Relaxed surfaces of IrSi (Pm-3m)

Miller indices refer to the conventional cell with roughly a = 3.0 Å. A slab's termination, or an adsorbate's site, needn't be the most stable one. Unless it was free, the lattice is the bulk crystal's, which may come from another functional.

A (221) slab (22 Ir and 22 Si atoms), relaxed in r2SCAN with the first 18 atoms held:
44
Lattice="4.2185 0 0 0 12.6554 0 0 0 25.2574" pbc="T T F"
Ir 0 4.218 10.64
Ir 2.109 10.546 10.64
Si 2.109 5.625 11.137
Si 0 11.952 11.137
Ir 2.109 0.703 11.634
Ir 0 7.031 11.634
Si 0 2.109 12.132
Si 2.109 8.437 12.132
Ir 2.109 3.515 12.629
Ir 0 9.843 12.629
Si 0 4.922 13.126
Si 2.109 11.249 13.126
Ir 0 0 13.623
Ir 2.109 6.328 13.623
Si 2.109 1.406 14.12
Si 0 7.734 14.12
Ir 0 2.812 14.617
Ir 2.109 9.14 14.617
Si 2.109 8.435 7.176
Si 0 0.746 7.28
Ir 0 8.226 7.904
Ir 2.109 1.792 7.956
Si 0 3.373 8.135
Si 0 5.931 8.186
Si 2.109 12.091 8.275
Ir 2.109 4.848 8.836
Ir 0 11.296 8.829
Ir 0 1.424 9.827
Ir 2.109 7.716 9.816
Si 0 9.104 10.037
Si 2.109 2.74 10.106
Si 2.109 4.254 15.22
Si 0 10.619 15.152
Ir 0 5.643 15.442
Ir 2.109 11.934 15.431
Ir 2.109 2.063 16.428
Ir 0 8.511 16.421
Si 0 1.268 16.982
Si 2.109 7.428 17.072
Si 2.109 9.985 17.122
Ir 0 11.567 17.302
Ir 2.109 5.133 17.353
Si 2.109 12.613 17.977
Si 0 4.923 18.082

A (221) slab (11 Ir and 11 Si atoms, net moment 1.1 μB), relaxed in r2SCAN with the first 8 atoms held:
22
Lattice="4.2185 0 0 2.1092 6.3277 0 0 0 24.7602" pbc="T T F"
Ir 4.218 4.218 10.64
Si 2.109 5.625 11.137
Ir 2.109 0.703 11.634
Si 4.218 2.109 12.132
Ir 2.109 3.515 12.629
Si 4.218 4.922 13.126
Ir 0 0 13.623
Si 2.109 1.406 14.12
Si 4.218 1.044 7.016
Ir 2.109 2.044 7.971
Si 4.218 3.418 8.154
Si 4.218 6.044 8.264
Ir 2.109 4.986 8.791
Ir 4.218 1.398 9.814
Si 2.109 2.765 10.164
Ir 4.218 2.89 14.512
Si 2.109 4.246 15.057
Ir 4.218 5.633 15.426
Ir 2.109 2.026 16.391
Si 4.218 0.831 16.956
Si 4.218 3.608 17.099
Ir 2.109 4.805 17.229

A (211) slab (18 Ir and 18 Si atoms, net moment 1.6 μB), relaxed in r2SCAN with the first 16 atoms held:
36
Lattice="5.1666 0 0 0 8.437 0 0 0 25.2799" pbc="T T F"
Ir 0 2.109 10.813
Si 2.583 2.109 10.813
Ir 0 6.328 10.813
Si 2.583 6.328 10.813
Si 0.861 0 12.031
Ir 3.444 0 12.031
Si 0.861 4.218 12.031
Ir 3.444 4.218 12.031
Ir 1.722 2.109 13.249
Si 4.305 2.109 13.249
Ir 1.722 6.328 13.249
Si 4.305 6.328 13.249
Ir 0 0 14.467
Si 2.583 0 14.467
Ir 0 4.218 14.467
Si 2.583 4.218 14.467
Si 2.51 0.008 7.205
Ir 5.063 0.001 7.536
Si 0.809 2.072 8.295
Si 0.801 6.365 8.289
Si 4.294 4.216 8.47
Ir 3.25 2.095 8.576
Ir 3.246 6.334 8.571
Ir 1.341 4.219 9.435
Si 4.19 8.433 9.645
Ir 1.687 8.428 9.766
Ir 3.479 2.118 15.514
Si 0.977 2.113 15.635
Ir 3.825 6.327 15.845
Ir 1.917 0.014 16.704
Ir 1.92 4.212 16.709
Si 0.872 6.331 16.81
Si 4.358 0.038 16.985
Si 4.366 4.181 16.99
Ir 0.103 2.108 17.744
Si 2.656 2.101 18.075
